Relaxed point defects in Ba4GaON3 (Pbca)

Each is one defect in a periodic cell, named by the atoms that it adds and removes. Nearby atoms may have rearranged, and its site needn't be the most stable one. Unless it was free, the lattice is the bulk crystal's, which may come from another functional.

One Ba vacancy (Ba63Ga16N48O16, charge -2), relaxed in r2SCAN:
143
Lattice="-7.8764 0 7.8645 7.8764 0 7.8645 0 24.7194 0" pbc="T T T"
N -0.588 21.649 1.081
N 1.095 15.557 1.166
Ba -1.026 10.833 1.304
Ba 0.366 19.009 1.882
Ba -0.409 6.477 2.117
Ba 1.075 23.435 2.548
N -1.145 3.308 2.826
Ba -0.109 13.825 2.826
N 0.583 9.18 2.877
Ba 2.395 16.099 3.629
Ba 1.385 3.497 3.652
O -1.863 11.724 3.816
Ga -1.606 16.613 3.8
N -1.516 18.491 3.837
O -2.152 24.045 3.783
Ga -2.293 4.22 3.995
N -2.404 6.103 4.03
N 1.626 6.218 3.989
Ga 1.702 8.096 4.029
Ba -2.587 8.668 3.998
N 2.434 18.72 4.025
Ga 2.3 20.604 4.014
O 2.113 13.182 4.068
Ba -1.553 21.194 4.103
O 2.096 0.657 4.169
N 4.515 3.067 4.896
N -3.476 3.123 5.046
N -0.54 15.541 5.003
Ba -1.099 1.458 5.136
N -5.07 9.204 5.144
Ba 4.944 13.932 5.139
N 1.062 21.585 5.061
Ba 3.777 23.329 5.088
N 2.829 9.158 5.155
Ba 0.156 10.711 5.2
Ba -2.862 13.91 5.193
Ba -4.192 23.273 5.196
Ba 0.368 18.21 5.79
Ba 3.618 5.569 5.856
Ba -4.368 5.781 5.856
Ba -0.341 6.186 5.997
Ba -3.568 18.218 5.992
Ba 4.307 18.187 5.996
Ba 3.045 1.582 6.648
Ba 1.075 13.888 6.584
N -2.865 21.473 6.641
N 0.466 3.17 6.691
N -1.158 9.097 6.719
N 6.74 9.156 6.729
Ba -3.746 10.861 6.705
Ba 4.183 10.934 6.676
N 4.995 21.494 6.688
Ba -0.124 23.268 6.732
Ba -5.192 1.562 6.769
N -4.504 15.499 6.767
N 3.381 15.522 6.79
O 5.638 0.537 7.314
O -1.871 0.622 7.632
Ba -5.519 21.064 7.609
Ba 2.385 21.061 7.565
O -1.946 13.066 7.714
O 5.946 13.073 7.68
Ga -1.614 20.508 7.694
N -2.417 6.231 7.805
N 5.421 6.305 7.808
Ga -2.401 8.104 7.774
Ga 5.506 8.162 7.827
Ba 1.899 8.612 7.824
Ba -6.276 8.702 7.759
N -1.519 18.631 7.79
N 6.358 18.67 7.814
Ga 6.24 20.549 7.756
Ba -2.249 3.627 7.931
Ga 1.474 4.181 7.936
N 2.397 18.451 7.946
O -5.672 23.826 7.882
Ga -6.294 4.239 7.978
N -6.418 6.124 8.024
N 1.545 6.063 7.996
O 2.076 11.758 8.034
Ga -5.553 16.565 7.979
Ga 2.302 16.58 7.99
N -5.457 18.431 7.982
Ba 6.228 3.007 8.124
O -5.85 11.707 8.09
Ba -1.552 16.035 8.11
Ba 6.356 16.049 8.149
O 2.048 23.96 8.057
N -4.929 3.349 8.95
N -0.552 21.574 8.889
Ba 0.25 1.45 9.012
N 2.674 3.152 9.034
N -3.422 9.183 8.993
N 4.487 9.314 8.985
Ba -4.116 13.831 9.019
Ba 3.806 13.869 8.991
N 1.086 15.561 9.038
Ba -1.072 10.757 9.123
Ba -2.915 23.206 9.06
Ba 4.852 23.265 9.095
Ba 3.646 5.727 9.703
Ba 0.358 18.963 9.743
Ba -4.305 6.218 9.771
Ba -0.35 6.628 9.916
Ba 4.284 18.937 9.937
Ba -3.559 18.999 9.92
Ba -3.783 1.57 10.544
N -1.11 3.142 10.537
Ba 1.001 23.152 10.548
Ba -4.954 10.849 10.6
Ba 2.835 10.926 10.55
Ba -0.182 13.828 10.614
N -2.837 15.59 10.608
N 5.04 15.606 10.624
Ba 3.977 1.565 10.72
N 0.581 9.269 10.707
N 3.31 21.569 10.703
N -4.54 21.654 10.655
O -1.936 23.97 11.548
Ba 2.379 16.011 11.564
Ba 1.356 3.676 11.704
Ga -2.248 4.167 11.655
O -2.028 11.63 11.667
Ga -1.609 16.6 11.655
N -1.537 18.474 11.725
N -2.322 6.035 11.788
N 1.577 6.31 11.818
O 1.755 0.758 11.908
Ga 1.694 8.168 11.86
O 1.967 13.112 11.945
N 2.397 18.637 11.906
Ga 2.288 20.516 11.94
Ba -2.509 8.621 12.068
Ba -1.575 21.106 12.1
Ba -1.029 1.377 12.825
N -0.548 15.523 12.85
Ba 0.122 10.807 12.986
N 1.04 21.515 12.987
Ba 0.357 18.182 13.676
Ba -0.427 5.999 13.912
N 0.589 3.31 14.482
Ba 1.018 13.88 14.466
Ba -0.19 23.335 14.687

One Ga vacancy (Ba64Ga15N48O16, charge -3), relaxed in r2SCAN:
143
Lattice="-7.8764 0 7.8645 7.8764 0 7.8645 0 24.7194 0" pbc="T T T"
Ba 0.681 2.343 0.867
N -0.537 21.582 1.092
N 1.107 15.664 1.151
Ba -1.217 10.765 1.363
Ba 0.413 18.857 1.855
Ba -0.42 6.327 2.067
N -1.078 3.401 2.706
Ba -0.073 13.826 2.719
Ba 0.931 23.456 2.664
N 0.452 9.276 2.92
Ba 2.465 16.045 3.657
O -1.965 11.743 3.765
Ga -1.581 16.564 3.785
N -1.486 18.438 3.849
O -1.796 23.9 3.815
Ga -2.357 4.224 3.855
N -2.567 6.078 4.01
Ga 1.561 8.141 4.019
N 2.455 18.672 3.954
Ga 2.349 20.556 3.979
Ba 1.533 3.533 4.089
N 1.476 6.273 4.068
O 2.087 13.171 4.074
Ba -1.427 21.081 4.134
O 1.982 0.655 4.239
Ba -2.534 8.592 4.252
N -3.344 3.037 4.983
N 4.38 3.201 5.025
N -0.507 15.485 4.962
Ba 3.849 23.209 5.009
N 2.743 9.159 5.142
N 1.169 21.524 5.092
Ba -4.001 23.227 5.071
Ba -1.091 1.488 5.165
Ba 0.054 10.812 5.16
Ba -2.874 13.882 5.152
Ba 4.991 13.889 5.175
Ba 3.573 5.891 5.808
Ba 0.428 18.114 5.778
Ba -4.565 5.601 6.019
Ba -0.507 5.921 6.029
Ba 4.343 18.239 5.974
Ba -3.515 18.274 5.989
Ba -5.09 1.578 6.372
N 6.519 9.22 6.642
Ba 1.081 13.889 6.563
Ba 2.964 1.393 6.688
N 0.545 3.148 6.72
N -1.191 9.091 6.728
Ba 4.068 10.83 6.695
Ba -3.832 10.89 6.723
N -2.797 21.436 6.701
N 5.029 21.478 6.722
Ba -0.131 23.238 6.678
N 3.406 15.525 6.756
N -4.467 15.569 6.761
O 5.484 0.672 7.587
Ba 1.516 8.667 7.649
O -1.933 13.088 7.644
Ba 2.366 21.079 7.598
O -1.719 0.548 7.651
O 5.877 13.062 7.7
Ga -1.535 20.448 7.711
Ga 6.313 20.511 7.748
Ba -5.465 21.13 7.717
N 5.4 6.242 7.839
N -2.537 6.271 7.832
Ga -2.478 8.136 7.829
Ga 5.465 8.113 7.768
Ba -6.384 8.807 7.753
N -1.435 18.567 7.754
N 6.405 18.629 7.75
Ga 1.592 4.212 7.926
Ba 5.382 3.599 8.029
N 1.456 6.077 7.971
N -6.508 6.436 7.95
Ga -5.485 16.631 7.993
Ga 2.375 16.58 7.981
N -5.381 18.514 7.967
N 2.471 18.456 7.954
Ba -2.343 3.569 8.064
O 1.921 11.686 8.057
Ba -1.524 15.994 8.098
Ba 6.307 16.002 8.089
O 1.967 23.948 8.065
O -6.051 24.249 8.114
O -5.774 11.946 8.159
N -0.48 21.485 8.931
Ba 0.231 1.48 9.03
N 2.821 3.194 8.972
N 4.383 9.173 8.999
N -3.426 9.34 8.975
Ba -4.037 13.835 9.013
N 1.136 15.578 9.022
N -4.731 3.148 9.124
Ba -1.082 10.835 9.118
Ba 3.77 13.8 9.053
Ba 4.96 23.184 9.097
Ba -2.701 23.126 9.173
Ba -4.591 5.863 9.651
Ba 0.419 18.879 9.748
Ba 3.495 6.45 9.819
Ba -0.464 6.56 9.948
Ba -3.467 18.975 9.936
Ba 4.345 18.979 9.924
Ba 4.191 1.522 10.511
Ba -3.809 1.437 10.585
N -1.187 3.137 10.594
Ba 2.784 10.804 10.576
Ba -5.047 10.868 10.58
N -2.803 15.609 10.616
N 5.076 15.57 10.581
Ba 1.072 23.185 10.574
Ba -0.096 13.83 10.653
N -4.443 21.619 10.664
N 0.458 9.215 10.758
N 3.431 21.565 10.76
Ba 1.383 3.661 11.549
Ba 2.469 16.039 11.523
O -1.95 11.791 11.572
O -1.668 23.731 11.624
Ga -2.367 4.192 11.679
N -2.438 6.07 11.721
Ga -1.57 16.572 11.682
O 2.268 0.502 11.794
N -1.454 18.439 11.754
N 1.479 6.277 11.889
Ba -2.575 8.605 11.877
O 2.118 13.194 11.904
N 2.429 18.646 11.865
Ga 1.541 8.143 11.974
Ga 2.363 20.519 11.978
Ba -1.395 21.058 12.171
N -0.519 15.48 12.869
Ba -1.278 1.478 13.021
N 2.733 9.226 12.983
Ba -0.005 10.807 13.01
N 1.199 21.545 13.081
Ba 0.437 18.101 13.689
Ba -0.305 5.715 13.994
N 0.542 2.948 14.064
Ba 1.129 13.922 14.444
Ba -0.142 23.384 14.634

One Ga vacancy (Ba64Ga15N48O16, charge -2, atomic moments summing to 0.7 μB), relaxed in r2SCAN:
143
Lattice="-7.8764 0 7.8645 7.8764 0 7.8645 0 24.7194 0" pbc="T T T"
Ba 0.62 2.201 0.915
N 1.11 15.611 1.145
N -0.538 21.58 1.088
Ba -1.186 10.798 1.361
Ba 0.397 18.866 1.858
Ba -0.397 6.173 2.071
N -1.079 3.382 2.699
Ba -0.088 13.838 2.735
Ba 0.931 23.431 2.682
N 0.478 9.275 2.898
Ba 2.472 16.051 3.655
Ga -2.352 4.222 3.835
O -1.989 11.686 3.803
Ga -1.594 16.563 3.779
N -1.501 18.433 3.847
O -1.79 23.909 3.842
N -2.496 6.093 3.958
N 1.509 6.27 4.042
Ga 1.574 8.14 3.998
N 2.442 18.672 3.955
Ga 2.329 20.554 3.989
Ba 1.615 3.517 4.077
O 2.089 13.159 4.052
O 2.031 0.654 4.228
Ba -2.459 8.625 4.193
Ba -1.458 21.074 4.15
N -3.368 3.088 4.983
N -0.519 15.478 4.957
Ba 3.848 23.201 5.012
N 4.391 3.222 5.069
N 2.771 9.149 5.121
N -5.107 9.202 5.128
Ba -2.887 13.88 5.139
N 1.151 21.525 5.106
Ba -4.014 23.247 5.094
Ba -1.099 1.515 5.173
Ba 0.086 10.826 5.16
Ba 4.978 13.87 5.168
Ba 3.58 5.959 5.831
Ba 0.415 18.116 5.777
Ba -4.48 5.674 5.942
Ba -0.469 5.896 6.02
Ba -3.53 18.245 5.986
Ba 4.331 18.261 5.982
Ba -5.137 1.645 6.378
Ba 1.086 13.893 6.556
Ba 2.951 1.37 6.712
N 0.513 3.152 6.748
N -1.168 9.1 6.723
N 6.608 9.217 6.679
Ba 4.103 10.827 6.71
Ba -3.773 10.876 6.692
N 3.392 15.527 6.747
N -2.813 21.446 6.712
N 5.021 21.473 6.726
Ba -0.161 23.245 6.671
N -4.484 15.539 6.757
O 5.473 0.698 7.608
Ba 1.527 8.696 7.634
O -1.978 13.052 7.647
Ba 2.354 21.092 7.61
O -1.785 0.581 7.664
O 5.836 13.034 7.692
N -1.454 18.568 7.75
N 6.406 18.625 7.746
Ga -1.55 20.447 7.715
Ga 6.309 20.507 7.746
Ba -5.483 21.091 7.705
N -2.49 6.257 7.825
Ga -2.443 8.128 7.812
Ga 5.532 8.124 7.801
Ba -6.342 8.876 7.812
Ga 1.595 4.209 7.928
N 1.501 6.084 7.942
N 5.469 6.251 7.853
N -6.392 6.509 7.875
Ba 5.359 3.575 7.979
O 1.918 11.658 8.034
Ga -5.5 16.604 7.991
Ga 2.365 16.584 7.976
N -5.399 18.483 7.966
N 2.456 18.459 7.959
Ba -2.382 3.582 8.076
O -5.842 11.78 8.084
Ba -1.538 15.983 8.088
Ba 6.293 16.002 8.08
O 1.922 23.975 8.075
O -6.121 24.333 8.124
N -0.499 21.485 8.94
Ba 0.205 1.482 9.018
N 2.803 3.19 8.99
N 4.409 9.18 8.991
N -3.404 9.3 8.981
Ba -4.074 13.814 9.008
Ba 3.744 13.8 9.047
N 1.132 15.568 9.015
Ba -1.073 10.832 9.124
Ba 4.981 23.181 9.115
N -4.84 3.267 9.247
Ba -2.713 23.119 9.189
Ba -4.486 5.964 9.72
Ba 0.403 18.871 9.747
Ba 3.518 6.473 9.795
Ba -0.426 6.593 9.923
Ba -3.486 18.978 9.933
Ba 4.332 18.984 9.92
Ba -3.813 1.452 10.544
Ba 4.166 1.525 10.507
N -1.216 3.13 10.599
Ba 2.807 10.81 10.578
Ba -4.994 10.865 10.605
Ba -0.108 13.824 10.635
N -2.803 15.566 10.593
N 5.069 15.56 10.575
Ba 1.061 23.201 10.587
N -4.469 21.619 10.667
N 0.482 9.217 10.764
N 3.433 21.583 10.769
Ba 1.367 3.661 11.536
Ba 2.461 16.046 11.511
O -1.989 11.712 11.606
Ga -2.372 4.189 11.697
N -2.39 6.075 11.73
Ga -1.591 16.551 11.671
N -1.482 18.416 11.749
O -1.675 23.728 11.654
O 2.227 0.559 11.842
N 1.498 6.275 11.871
Ba -2.513 8.64 11.903
O 2.112 13.184 11.888
N 2.42 18.654 11.865
Ga 1.567 8.145 11.974
Ga 2.36 20.528 11.975
Ba -1.391 21.044 12.167
N -0.528 15.454 12.851
Ba -1.281 1.483 13.038
Ba 0.033 10.824 13.02
N 1.193 21.549 13.081
Ba 0.421 18.083 13.679
Ba -0.344 5.74 13.92
N 0.469 3.04 14.132
Ba 1.118 13.903 14.424
Ba -0.15 23.363 14.62

One interstitial O atom (Ba64Ga16N48O17, charge -2), relaxed in r2SCAN:
145
Lattice="-7.8764 0 7.8645 7.8764 0 7.8645 0 24.7194 0" pbc="T T T"
Ba -1.031 11.006 1.13
N -0.527 21.528 1.098
Ba 0.019 1.61 1.194
N 1.133 15.623 1.151
Ba 0.43 18.848 1.863
Ba -0.411 5.749 2.03
Ba 1.043 23.209 2.695
N 0.313 9.179 2.773
Ba -0.064 13.808 2.823
N -1.272 3.126 2.853
Ba -2.334 8.678 3.642
O -1.916 11.845 3.612
Ba 2.462 16.02 3.66
O -1.793 23.874 3.741
Ga 1.516 8.151 3.793
Ga -1.573 16.561 3.769
N -2.342 6.035 3.945
N 1.614 6.278 3.852
N -1.474 18.433 3.871
Ga -2.399 4.171 4.018
O 2.185 13.226 4.042
N 2.468 18.636 4.014
Ga 2.363 20.504 4.06
O 1.844 0.63 4.225
Ba -1.424 21.028 4.202
Ba 1.624 3.717 4.302
Ba -0.925 1.37 5.002
N -3.663 3.12 4.984
N 4.283 3.075 5.036
N 2.593 9.206 4.99
N -0.516 15.494 4.971
N -5.018 9.266 5.116
N 1.166 21.502 5.145
Ba -3.925 23.236 5.121
Ba 3.836 23.207 5.061
Ba 0.082 10.711 5.245
Ba 4.935 13.828 5.152
Ba -2.834 13.863 5.214
Ba -4.301 6.691 5.847
Ba 3.553 6.714 5.764
Ba 0.433 18.102 5.806
Ba -0.416 6.574 5.989
Ba -3.494 18.189 6.006
Ba 4.354 18.162 6.009
N -1.492 9.14 6.5
Ba 1.078 13.878 6.564
Ba -5.092 1.375 6.666
N 6.548 9.166 6.69
Ba 3.933 10.719 6.668
N -2.771 21.5 6.693
N 5.078 21.47 6.695
Ba 2.975 1.334 6.776
N 0.424 3.085 6.752
Ba -3.777 10.688 6.805
N -4.384 15.545 6.824
N 3.382 15.527 6.754
Ba -0.095 23.258 6.776
Ba 5.48 3.704 7.436
Ba -2.47 3.615 7.489
O -1.928 0.512 7.554
O 5.777 13.02 7.573
Ba 2.428 21.052 7.608
O 5.762 0.674 7.654
Ga -6.282 4.189 7.738
Ga 1.65 4.176 7.713
N -6.279 6.047 7.701
N 1.722 6.034 7.681
O -1.886 13.165 7.699
Ga -1.542 20.503 7.749
Ga 6.317 20.466 7.739
Ba -5.438 21.088 7.659
N -2.423 6.125 7.755
O 1.596 11.532 7.784
N -1.435 18.634 7.781
N 6.421 18.591 7.765
N 5.574 6.298 7.949
Ga -2.286 8.081 8.007
Ga 5.515 8.174 7.979
O -6.284 11.634 8.007
Ga -5.444 16.596 8.026
Ga 2.365 16.565 8.003
N 2.473 18.44 7.999
N -5.357 18.477 7.987
Ba -1.491 16.002 8.129
Ba 6.389 15.969 8.052
O 2.095 23.902 8.111
O -5.927 23.99 8.094
Ba -6.383 8.729 8.186
Ba 1.517 8.66 8.38
N -5.205 3.151 8.939
N -3.759 9.04 8.92
N 2.717 3.174 8.968
N 4.308 9.238 8.99
Ba -0.897 10.925 8.961
Ba 3.822 13.858 9.02
N -0.512 21.562 8.984
Ba 0.1 1.612 9.065
Ba -3.976 13.787 9.102
N 1.153 15.535 9.056
O -0.844 8.167 9.243
Ba -2.803 23.178 9.179
Ba 5.006 23.172 9.161
Ba 3.528 5.861 9.746
Ba -4.326 5.986 9.7
Ba -0.433 5.698 9.781
Ba 0.431 18.914 9.761
Ba 4.372 18.957 9.944
Ba -3.481 18.941 9.951
N 5.101 15.597 10.527
Ba -3.932 1.591 10.551
Ba 3.974 1.599 10.56
N -2.776 15.576 10.587
Ba 1.1 23.221 10.586
N -1.347 3.037 10.669
Ba -4.892 10.886 10.744
Ba -0.075 13.785 10.707
N -4.462 21.58 10.724
N 3.447 21.62 10.797
Ba 3.036 11.065 10.876
N 0.665 9.881 10.994
Ba -2.084 8.734 11.341
O -2.258 11.732 11.401
Ba 2.498 16.044 11.494
N 1.533 6.565 11.608
Ga -1.554 16.537 11.681
O -1.842 23.843 11.653
N -2.294 5.992 11.843
Ga 1.616 8.431 11.787
N -1.444 18.409 11.755
Ga -2.404 4.136 11.852
O 2.232 13.349 11.946
N 2.472 18.678 11.902
O 1.723 0.798 11.986
Ga 2.378 20.546 11.982
Ba -1.441 21.034 12.091
Ba 1.566 3.837 12.16
Ba -0.974 1.361 12.814
N -0.508 15.45 12.874
N 1.148 21.542 13.039
Ba 0.034 10.93 13.269
Ba 0.459 18.097 13.685
Ba -0.427 6.608 13.796
Ba 1.232 13.95 14.458
N 0.404 3.092 14.57
Ba -0.173 23.234 14.627

One interstitial O atom (Ba64Ga16N48O17, charge -1, atomic moments summing to 0.7 μB), relaxed in r2SCAN:
145
Lattice="-7.8764 0 7.8645 7.8764 0 7.8645 0 24.7194 0" pbc="T T T"
Ba -1.023 11.01 1.119
N 1.133 15.59 1.14
N -0.541 21.542 1.091
Ba 0.024 1.599 1.204
Ba 0.41 18.888 1.866
Ba -0.378 5.703 2.055
Ba 1.038 23.208 2.687
N 0.335 9.192 2.816
Ba -0.096 13.841 2.806
N -1.276 3.113 2.866
Ba -2.274 8.631 3.615
O -2.036 11.825 3.566
Ba 2.463 16.045 3.635
N 1.645 6.278 3.842
Ga 1.552 8.148 3.814
Ga -1.573 16.57 3.769
O -1.817 23.879 3.753
N -1.488 18.439 3.872
Ga -2.369 4.168 4.049
N -2.279 6.032 4.007
O 2.178 13.252 4.001
N 2.457 18.643 4.014
Ga 2.353 20.51 4.062
O 1.798 0.665 4.205
Ba -1.434 21.045 4.213
Ba 1.619 3.699 4.351
Ba -0.907 1.342 4.998
N -3.645 3.134 5.008
N 4.279 3.112 5.03
N 2.627 9.201 5.013
N -0.516 15.489 4.966
N 1.153 21.503 5.149
Ba -3.955 23.235 5.109
Ba 3.811 23.215 5.058
Ba -2.87 13.879 5.204
Ba 4.964 13.852 5.153
Ba 0.062 10.732 5.25
Ba 3.584 6.668 5.766
Ba 0.424 18.113 5.802
Ba -4.25 6.711 5.878
Ba -0.383 6.578 6.011
Ba -3.516 18.208 6.002
Ba 4.343 18.178 5.997
N -1.516 9.146 6.508
Ba 1.127 13.904 6.517
Ba 3.985 10.738 6.649
Ba -5.032 1.362 6.719
N 6.543 9.161 6.72
N 3.394 15.535 6.746
N -2.79 21.493 6.694
N 5.062 21.486 6.687
Ba 3.009 1.325 6.819
N 0.38 3.134 6.775
Ba -3.812 10.703 6.803
N -4.422 15.56 6.793
Ba -0.116 23.247 6.776
Ba 5.506 3.689 7.431
Ba -2.417 3.623 7.484
O -1.973 0.54 7.565
O -2.038 13.045 7.648
O 5.783 13.014 7.567
Ba 2.418 21.063 7.612
O 5.695 0.72 7.695
Ga -6.279 4.178 7.735
Ga 1.642 4.183 7.731
N -6.226 6.037 7.701
N 1.754 6.041 7.699
O 1.547 11.513 7.713
Ga -1.557 20.495 7.745
Ga 6.301 20.486 7.729
Ba -5.454 21.098 7.653
N -2.366 6.17 7.833
N -1.451 18.622 7.78
N 6.407 18.611 7.762
O -6.354 11.582 7.862
N 5.614 6.29 7.996
Ga 5.514 8.16 8.001
Ga -5.483 16.606 8.003
Ga 2.361 16.569 7.991
N 2.467 18.441 8
N -5.394 18.482 7.983
Ga -2.254 8.113 8.056
Ba -1.502 15.994 8.098
Ba 6.394 15.999 8.057
O 2.069 23.905 8.095
O -5.922 23.979 8.085
Ba -6.351 8.692 8.26
Ba 1.603 8.666 8.294
N -5.204 3.134 8.935
N -3.722 9.101 8.937
Ba -0.899 10.967 8.894
N 2.708 3.148 8.958
N 4.324 9.254 9
Ba 3.836 13.872 9.026
N 1.144 15.526 9.028
N -0.533 21.557 8.981
Ba 0.086 1.616 9.059
Ba -4.049 13.836 9.074
Ba -2.825 23.185 9.178
Ba 4.997 23.177 9.162
O -0.77 8.294 9.298
Ba -4.325 5.852 9.716
Ba -0.407 5.743 9.819
Ba 3.564 5.786 9.752
Ba 0.417 18.922 9.754
Ba -3.506 18.958 9.936
Ba 4.363 18.98 9.937
N 5.115 15.603 10.514
Ba -3.936 1.593 10.577
Ba 3.994 1.6 10.576
N -2.766 15.571 10.557
Ba 1.093 23.216 10.569
N -1.337 3.058 10.675
Ba -0.057 13.816 10.694
N -4.476 21.586 10.723
Ba -4.862 10.924 10.792
N 3.432 21.625 10.788
N 0.708 9.708 10.942
Ba 3.156 11.056 10.877
Ba -2.172 8.726 11.372
Ba 2.498 16.068 11.478
N 1.62 6.45 11.641
O -2.22 11.637 11.564
Ga -1.56 16.55 11.653
N -1.475 18.419 11.741
O -1.861 23.856 11.652
Ga 1.666 8.285 11.751
Ga -2.374 4.154 11.869
N -2.244 6.013 11.881
O 2.24 13.331 11.885
N 2.459 18.684 11.891
O 1.722 0.775 12.006
Ga 2.359 20.55 11.968
Ba -1.464 21.048 12.079
Ba 1.581 3.781 12.175
Ba -0.942 1.349 12.796
N -0.492 15.464 12.834
N 2.724 9.315 12.937
N 1.13 21.54 13.031
Ba 0.04 10.884 13.303
Ba 0.44 18.121 13.668
Ba -0.398 6.604 13.835
Ba 1.196 13.961 14.411
N 0.377 3.102 14.597
Ba -0.171 23.238 14.617

One interstitial N atom (Ba64Ga16N49O16, charge +1, atomic moments summing to 1.3 μB), relaxed in r2SCAN:
145
Lattice="-7.8764 0 7.8645 7.8764 0 7.8645 0 24.7194 0" pbc="T T T"
N -0.396 21.581 1.049
Ba 0.042 1.415 1.214
Ba -1.179 10.757 1.3
Ba 0.435 18.857 1.883
Ba -0.409 6.635 2.056
Ba -0.175 13.844 2.629
Ba 1.214 23.11 2.63
N -1.212 3.111 2.7
N 0.477 9.258 2.873
N -2.605 15.51 2.866
O -2.163 24.101 3.581
Ba 1.31 3.709 3.707
Ba -1.788 21.109 3.738
N 1.643 6.335 3.838
Ga 1.682 8.203 3.946
O -2.305 11.509 3.939
Ga -1.42 16.59 3.94
N -1.498 18.461 3.862
Ga 2.517 20.458 3.911
O 1.652 0.806 4.019
Ga -2.239 4.14 3.952
N -2.284 6.018 3.984
Ba -2.7 8.685 4.028
N 2.438 18.589 3.999
Ba 2.109 15.944 4.138
O 1.784 12.977 4.262
Ba -0.986 1.199 4.997
N -3.517 3.126 5.001
N 4.406 3.154 5.025
N 1.324 21.544 4.969
Ba 0.036 10.754 5.111
N -5.178 9.203 5.2
N 2.709 9.187 5.204
Ba -2.747 13.948 5.209
Ba 5.117 13.964 5.199
N -0.43 15.553 5.182
Ba -4.106 23.194 5.235
Ba 3.748 23.194 5.217
Ba -4.327 5.775 5.841
Ba 3.512 5.822 5.803
Ba 0.408 18.985 5.797
N -0.235 3.728 6.014
Ba -0.408 6.583 5.98
Ba -3.505 18.18 5.974
Ba 4.372 18.178 5.969
Ba 4.141 10.903 6.54
Ba -5.114 1.559 6.588
Ba -3.755 10.909 6.601
N 5.235 21.549 6.598
N -2.649 21.565 6.613
Ba 3.031 1.53 6.742
Ba 0.05 23.073 6.722
N 0.599 3.149 6.772
N -1.308 9.199 6.807
N 6.559 9.215 6.817
Ba 1.06 13.624 6.776
N -4.375 15.478 6.782
N 3.508 15.477 6.792
O -1.67 0.689 7.6
O 5.753 0.792 7.572
N 5.417 6.272 7.748
Ba 5.771 3.702 7.79
N -2.442 6.241 7.788
Ba -1.189 16.094 7.823
Ba 6.683 16.087 7.827
Ga -5.61 16.515 7.841
Ga 2.27 16.511 7.848
N -5.607 18.379 7.76
N 2.268 18.375 7.758
O -5.542 23.866 7.833
Ba -2.29 3.532 7.874
Ga -6.422 4.208 7.895
N -6.427 6.081 7.948
N 1.492 6.084 7.935
Ga -2.5 8.118 7.86
Ga 5.357 8.142 7.852
O -1.638 13.164 7.853
O 6.25 13.175 7.87
Ga -1.658 20.549 7.881
Ga 6.237 20.541 7.865
Ba 2.79 20.938 7.898
Ba -5.108 20.962 7.907
O 2.364 23.837 7.898
Ba -6.052 8.779 7.998
Ba 1.801 8.826 7.994
N -1.671 18.684 7.961
N 6.204 18.678 7.964
Ga 1.63 4.3 8.146
O 2.086 11.619 8.148
O -5.76 11.681 8.171
N -5.128 3.207 8.919
Ba -2.857 23.463 8.949
N 2.682 3.105 9.035
Ba -3.943 14.004 9.039
Ba 3.947 13.993 9.043
N -0.429 21.576 8.96
Ba 4.988 23.401 8.958
N -3.514 9.134 9.104
Ba -1.161 10.762 9.142
N -6.616 15.511 9.109
N 1.258 15.502 9.105
N 4.365 9.083 9.168
Ba 0.208 1.44 9.307
Ba -4.327 5.88 9.736
Ba 0.434 18.861 9.748
Ba 3.645 6.039 9.827
Ba -0.415 6.551 9.928
Ba -3.538 18.076 9.923
Ba 4.35 18.074 9.93
Ba -0.191 13.849 10.494
N -4.351 21.495 10.543
Ba 1.225 23.075 10.511
N -1.196 3.169 10.604
N 3.531 21.477 10.55
Ba -3.932 1.585 10.725
Ba 4.005 1.582 10.708
N 0.459 9.226 10.733
Ba -5.008 11.073 10.673
Ba 2.875 11.062 10.689
N -2.607 15.52 10.732
O -2.236 24.17 11.474
Ba -1.825 21.098 11.581
N 1.656 6.326 11.741
N -1.508 18.473 11.719
O 1.596 0.791 11.822
Ga -2.256 4.191 11.811
Ga 1.676 8.198 11.815
Ba -2.723 8.661 11.779
O -2.318 11.515 11.819
Ga -1.422 16.603 11.8
Ga 2.536 20.441 11.788
Ba 1.268 3.737 11.874
N -2.287 6.057 11.863
N 2.438 18.575 11.861
Ba 2.117 15.929 11.994
O 1.747 12.965 12.111
N 1.362 21.528 12.868
Ba -1.08 1.322 12.966
Ba 0.02 10.746 12.964
N -0.43 15.576 13.047
Ba 0.409 18.962 13.657
Ba -0.403 6.641 13.862
Ba 0.032 23.032 14.492
N 0.432 3.1 14.593
Ba 1.046 13.626 14.635
